Relaxed crystal structures

Na4Co3O8 (P1), relaxed in r2SCAN:
{"group": "P1", "cell": {"a": 5.641, "b": 7.161, "c": 5.213, "alpha": 88.53, "beta": 91.06, "gamma": 89.48}, "sites": [["Co", "1a", 0.065, 0, 0], ["Co", "1a", 0.554, 0.2435, 0.0293], ["Co", "1a", 0.9203, 0.7476, 0.496], ["Na", "1a", 0.433, 0.4987, 0.4881], ["Na", "1a", 0.5553, 0.7827, 0.964], ["Na", "1a", 0.9338, 0.2165, 0.4944], ["Na", "1a", 0.0522, 0.492, 0.9827], ["O", "1a", 0.0642, 0.9353, 0.3274], ["O", "1a", 0.9626, 0.7972, 0.8386], ["O", "1a", 0.5543, 0.2232, 0.3559], ["O", "1a", 0.4626, 0.4686, 0.9318], ["O", "1a", 0.3507, 0.0686, 0.9077], ["O", "1a", 0.6251, 0.7636, 0.4216], ["O", "1a", 0.8652, 0.1957, 0.9385], ["O", "1a", 0.0348, 0.5254, 0.4396]]}

Na3LiCo2O6 (P1), relaxed in r2SCAN:
{"group": "P1", "cell": {"a": 5.972, "b": 5.998, "c": 5.072, "alpha": 89.82, "beta": 90.1, "gamma": 60.22}, "sites": [["Li", "1a", 0.832, 0.494, 0.05], ["Na", "1a", 0.5045, 0.1642, 0.0215], ["Na", "1a", 0.1556, 0.5051, 0.5277], ["Na", "1a", 0.5027, 0.8173, 0.5278], ["Co", "1a", 0.8389, 0.1668, 0.5524], ["Co", "1a", 0.1649, 0.8305, 0.0518], ["O", "1a", 0.9132, 0.1309, 0.903], ["O", "1a", 0.1066, 0.8902, 0.4018], ["O", "1a", 0.8342, 0.4377, 0.426], ["O", "1a", 0.5521, 0.1621, 0.5001], ["O", "1a", 0.1214, 0.5677, 0.9828], ["O", "1a", 0.4726, 0.7852, 0.9843]]}

Na2CoO3 (Cm), relaxed in r2SCAN:
{"group": "Cm", "cell": {"a": 5.087, "b": 8.811, "c": 5.653, "beta": 108.36}, "sites": [["Na", "2a", 0, 0, 0], ["Co", "4b", -0.001, 0.3333, -0.0018], ["O", "2a", 0.4573, 0, 0.1948], ["O", "2a", 0.5494, 0, 0.8016], ["O", "4b", 0.8735, 0.1939, 0.1951], ["O", "4b", 0.1215, 0.1886, 0.8047], ["Na", "2a", 0.1523, 0, 0.4851], ["Na", "4b", 0.1766, 0.3381, 0.5135]]}
